Relaxed point defects in CdPb3Ru4O14 (R-3m)

Each is one defect in a periodic cell, named by the atoms that it adds and removes. Nearby atoms may have rearranged, and its site needn't be the most stable one. Unless it was free, the lattice is the bulk crystal's, which may come from another functional.

One O vacancy (Cd4O55Pb12Ru16, net moment 0.2 μB), relaxed in r2SCAN:
87
Lattice="0.0058 8.4224 5.8752 -7.2853 4.2062 11.7504 7.3053 4.208 11.7622" pbc="T T T"
O 0.003 1.591 3.303
O -0.003 3.993 5.047
Pb -1.828 5.231 5.882
Pb 1.829 5.231 5.875
O -2.176 2.946 6.88
O 2.221 2.942 6.901
O 0.009 6.783 6.9
O -1.366 5.004 8.356
O 1.361 4.982 8.369
Ru -1.825 3.153 8.812
Ru 5.47 3.163 8.818
Ru 0.019 6.307 8.776
Cd -3.56 6.425 8.841
O -3.634 3.677 9.208
O 3.651 3.686 9.213
O -1.421 7.602 9.243
O 1.407 7.628 9.216
O 2.288 9.747 10.647
O 0.01 5.862 10.694
O -2.235 9.727 10.666
O -3.476 6.396 10.939
O 3.478 6.396 10.934
Pb -1.728 7.396 11.706
Pb 1.739 7.369 11.739
Pb -5.455 7.37 11.751
Pb 5.459 7.371 11.754
Pb -0.01 10.44 11.76
O -5.806 5.067 12.739
O -1.406 5.035 12.791
O 1.47 5.057 12.763
O 5.873 5.053 12.774
O -3.643 8.913 12.804
O 3.672 8.908 12.805
O -4.968 7.106 14.214
O 4.969 7.093 14.239
O 0.012 10.872 14.249
O -2.129 7.179 14.325
O 2.139 7.195 14.298
Ru -5.456 5.278 14.662
Ru -1.794 5.272 14.69
Ru 1.822 5.262 14.697
Ru 5.484 5.283 14.666
Ru -3.61 8.428 14.685
Ru 3.65 8.427 14.685
Cd -7.237 8.499 14.724
Cd 0.056 8.493 14.676
Ru 1.843 11.573 14.685
O 0.017 5.791 15.122
O -5.081 9.682 15.135
O -2.209 9.71 15.136
O 2.197 9.688 15.135
O 5.059 9.711 15.124
O -3.618 8.031 16.62
O 3.648 8.025 16.622
O -5.847 11.809 16.571
O -1.401 11.78 16.58
O 1.448 11.783 16.588
O 5.908 11.818 16.56
O -0.017 8.386 16.803
Ru -3.622 6.321 17.621
Ru 3.651 6.32 17.627
Pb -1.811 9.469 17.64
Pb 1.831 9.461 17.64
Pb -3.619 12.629 17.64
Ru 0.017 12.615 17.622
Pb 3.638 12.628 17.645
O -3.635 10.476 18.517
O 3.642 10.483 18.533
O -2.155 7.168 18.623
O 2.215 7.149 18.655
O 0.006 10.972 18.666
O -1.377 9.22 20.108
O 1.381 9.204 20.138
O -3.615 13.098 20.088
O 3.661 13.091 20.096
Ru 1.845 7.371 20.57
Ru 0.025 10.518 20.565
Cd -3.605 10.632 20.595
O -1.441 11.793 21.016
O 1.42 11.826 20.993
O 0.017 10.11 22.482
O -2.173 13.906 22.47
O 2.237 13.914 22.458
Ru 0.022 8.42 23.491
Pb 0.016 14.714 23.527
O 0.001 12.591 24.41
O 0.022 15.16 25.986
